Relaxed surfaces of KPb7Mo8O32 (I-4)

Miller indices refer to the conventional cell with roughly a = 7.7 Å, c = 24.1 Å. A slab's termination, or an adsorbate's site, needn't be the most stable one. Unless it was free, the lattice is the bulk crystal's, which may come from another functional.

A (001) slab (1 K, 8 Mo, 32 O and 7 Pb atoms), relaxed in r2SCAN with the first 16 atoms held:
48
Lattice="7.6953 0 0 0 7.6953 0 0 0 26.6544" pbc="T T F"
Mo 1.901 1.901 11.656
Mo 5.794 5.794 11.656
Pb 5.749 1.944 11.828
Pb 1.947 5.751 11.828
O 2.217 3.316 12.639
O 5.479 4.379 12.639
O 1.517 0.495 12.664
O 6.178 7.2 12.664
O 4.248 1.384 13.734
O 3.447 6.311 13.734
O 7.281 2.407 13.825
O 0.414 5.289 13.825
Mo 3.848 0 14.746
Pb 0 0 14.773
Mo 0 3.848 14.799
K 3.848 3.848 14.773
O 0.215 1.384 7.919
O 3.615 2.458 7.902
O 4.08 5.238 7.902
O 7.48 6.311 7.919
Mo 0 0 8.94
Pb 3.848 0 8.887
Pb 0 3.848 8.87
Mo 3.848 3.848 8.913
O 5.393 3.571 9.842
O 2.302 4.124 9.842
O 6.141 0.261 9.868
O 1.554 7.434 9.868
O 0.409 2.257 10.714
O 7.287 5.438 10.714
O 3.429 1.567 10.756
O 4.266 6.128 10.756
O 2.353 0.415 15.673
O 5.342 7.28 15.673
O 1.418 3.489 15.786
O 6.277 4.206 15.786
O 7.337 1.521 16.655
O 0.358 6.174 16.655
O 4.273 2.08 16.772
O 3.422 5.615 16.772
Mo 5.816 1.782 17.648
Pb 1.953 1.975 17.614
Pb 5.743 5.721 17.614
Mo 1.879 5.913 17.648
O 5.615 0.348 18.625
O 2.08 7.347 18.625
O 6.09 3.151 18.669
O 1.605 4.544 18.669

A (001) slab (1 K, 8 Mo, 32 O and 7 Pb atoms), relaxed in r2SCAN with the first 24 atoms held:
48
Lattice="7.6953 0 0 0 7.6953 0 0 0 26.6544" pbc="T T F"
O 6.09 3.151 6.735
O 1.605 4.544 6.735
O 5.615 0.348 6.78
O 2.08 7.347 6.78
Mo 5.816 1.782 7.757
Pb 1.953 1.975 7.79
Pb 5.743 5.721 7.79
Mo 1.879 5.913 7.757
O 4.273 2.08 8.632
O 3.422 5.615 8.632
O 7.337 1.521 8.75
O 0.358 6.174 8.75
O 1.418 3.489 9.618
O 6.277 4.206 9.618
O 2.353 0.415 9.731
O 5.342 7.28 9.731
Pb 0 0 10.632
Mo 0 3.848 10.605
K 3.848 3.848 10.632
Mo 3.848 0 10.659
O 7.281 2.407 11.579
O 0.414 5.289 11.579
O 4.248 1.384 11.67
O 3.447 6.311 11.67
O 1.54 0.514 12.776
O 2.206 3.284 12.791
O 5.49 4.411 12.791
O 6.156 7.181 12.776
Pb 5.762 1.945 13.648
Pb 1.933 5.75 13.648
Mo 1.903 1.899 13.805
Mo 5.792 5.796 13.805
O 3.444 1.576 14.701
O 0.395 2.254 14.738
O 7.3 5.441 14.738
O 4.251 6.119 14.701
O 6.138 0.255 15.572
O 5.4 3.58 15.596
O 2.295 4.115 15.596
O 1.557 7.441 15.572
Mo 0 0 16.5
Mo 3.848 3.848 16.523
Pb 3.848 0 16.554
Pb 0 3.848 16.576
O 0.211 1.38 17.525
O 3.621 2.463 17.539
O 4.074 5.232 17.539
O 7.485 6.315 17.525

A (001) slab with F added as an adsorbate (1 F, 1 K, 8 Mo, 32 O and 7 Pb atoms), relaxed in r2SCAN with the first 24 atoms held:
49
Lattice="7.6953 0 0 0 7.6953 0 0 0 26.6544" pbc="T T F"
O 0.215 1.384 6.669
O 3.615 2.458 6.652
O 4.08 5.238 6.652
O 7.48 6.311 6.669
Pb 3.848 0 7.637
Pb 0 3.848 7.62
Mo 0 0 7.69
Mo 3.848 3.848 7.663
O 6.141 0.261 8.618
O 5.393 3.571 8.592
O 2.302 4.124 8.592
O 1.554 7.434 8.618
O 3.429 1.567 9.506
O 0.409 2.257 9.464
O 7.287 5.438 9.464
O 4.266 6.128 9.506
Mo 1.901 1.901 10.406
Mo 5.794 5.794 10.406
Pb 5.749 1.944 10.578
Pb 1.947 5.751 10.578
O 1.517 0.495 11.414
O 2.217 3.316 11.389
O 5.479 4.379 11.389
O 6.178 7.2 11.414
O 4.314 1.384 12.714
O 7.258 2.433 12.748
O 3.502 6.402 12.716
O 0.319 5.218 12.77
K 3.923 3.935 13.54
Pb 7.644 7.597 13.567
Mo 3.881 0.054 13.737
Mo 7.677 3.802 13.759
O 2.247 0.4 14.551
O 1.567 3.462 14.598
O 5.322 7.26 14.703
O 6.292 4.188 14.788
O 7.385 1.671 15.584
O 4.185 2.012 15.595
O 0.389 6.202 15.845
Pb 1.96 1.964 16.065
O 3.323 5.721 16.32
Mo 5.786 1.837 16.513
Pb 5.748 5.721 16.726
Mo 1.783 6.346 16.983
O 2.002 0.423 17.444
F 1.813 3.426 17.431
O 5.667 0.445 17.525
O 5.907 3.192 17.553
O 1.35 5.682 18.47

A (001) slab with F added as an adsorbate (1 F, 1 K, 8 Mo, 32 O and 7 Pb atoms), relaxed in r2SCAN with the first 24 atoms held:
49
Lattice="7.6953 0 0 0 7.6953 0 0 0 26.6544" pbc="T T F"
O 0.215 1.384 6.669
O 3.615 2.458 6.652
O 4.08 5.238 6.652
O 7.48 6.311 6.669
Pb 3.848 0 7.637
Pb 0 3.848 7.62
Mo 0 0 7.69
Mo 3.848 3.848 7.663
O 6.141 0.261 8.618
O 5.393 3.571 8.592
O 2.302 4.124 8.592
O 1.554 7.434 8.618
O 3.429 1.567 9.506
O 0.409 2.257 9.464
O 7.287 5.438 9.464
O 4.266 6.128 9.506
Mo 1.901 1.901 10.406
Mo 5.794 5.794 10.406
Pb 5.749 1.944 10.578
Pb 1.947 5.751 10.578
O 1.517 0.495 11.414
O 2.217 3.316 11.389
O 5.479 4.379 11.389
O 6.178 7.2 11.414
O 3.531 6.359 12.531
O 7.408 2.491 12.601
O 4.17 1.294 12.681
O 0.316 5.373 12.705
K 3.812 3.827 13.513
Mo 7.686 3.827 13.664
Mo 3.715 7.647 13.672
Pb 7.64 7.32 13.802
O 1.937 0.428 14.144
O 5.505 7.258 14.413
O 6.2 3.951 14.615
O 1.41 3.433 14.667
O 3.179 6.051 15.165
O 7.277 1.247 15.288
O 0.343 5.869 15.404
O 3.976 1.289 15.477
Mo 5.667 1.114 16.214
Mo 2.014 5.437 16.362
Pb 1.862 1.899 16.451
Pb 6.037 4.969 16.737
O 2.934 3.983 16.876
O 5.77 2.524 17.212
F 0.438 4.208 17.275
O 5.726 7.483 17.305
O 2.081 6.604 17.597

A (001) slab (1 K, 8 Mo, 32 O and 7 Pb atoms), relaxed in r2SCAN with the first 24 atoms held:
48
Lattice="7.6953 0 0 0 7.6953 0 0 0 26.6544" pbc="T T F"
O 0.215 1.384 6.669
O 3.615 2.458 6.652
O 4.08 5.238 6.652
O 7.48 6.311 6.669
Pb 3.848 0 7.637
Pb 0 3.848 7.62
Mo 0 0 7.69
Mo 3.848 3.848 7.663
O 6.141 0.261 8.618
O 5.393 3.571 8.592
O 2.302 4.124 8.592
O 1.554 7.434 8.618
O 3.429 1.567 9.506
O 0.409 2.257 9.464
O 7.287 5.438 9.464
O 4.266 6.128 9.506
Mo 1.901 1.901 10.406
Mo 5.794 5.794 10.406
Pb 5.749 1.944 10.578
Pb 1.947 5.751 10.578
O 1.517 0.495 11.414
O 2.217 3.316 11.389
O 5.479 4.379 11.389
O 6.178 7.2 11.414
O 7.342 2.403 12.585
O 0.35 5.277 12.589
O 4.225 1.305 12.657
O 3.466 6.371 12.651
K 3.846 3.837 13.511
Mo 7.693 3.84 13.583
Pb 7.69 7.69 13.569
Mo 3.842 7.684 13.724
O 2.229 0.413 14.521
O 5.457 7.262 14.525
O 1.433 3.531 14.568
O 6.256 4.144 14.566
O 7.359 1.515 15.429
O 0.324 6.155 15.433
O 4.248 1.886 15.484
O 3.436 5.791 15.467
Mo 5.801 1.681 16.392
Pb 1.918 1.986 16.383
Pb 5.765 5.684 16.38
Mo 1.887 5.982 16.385
O 5.666 0.268 17.406
O 5.982 3.059 17.409
O 1.722 4.597 17.398
O 2.026 7.39 17.404
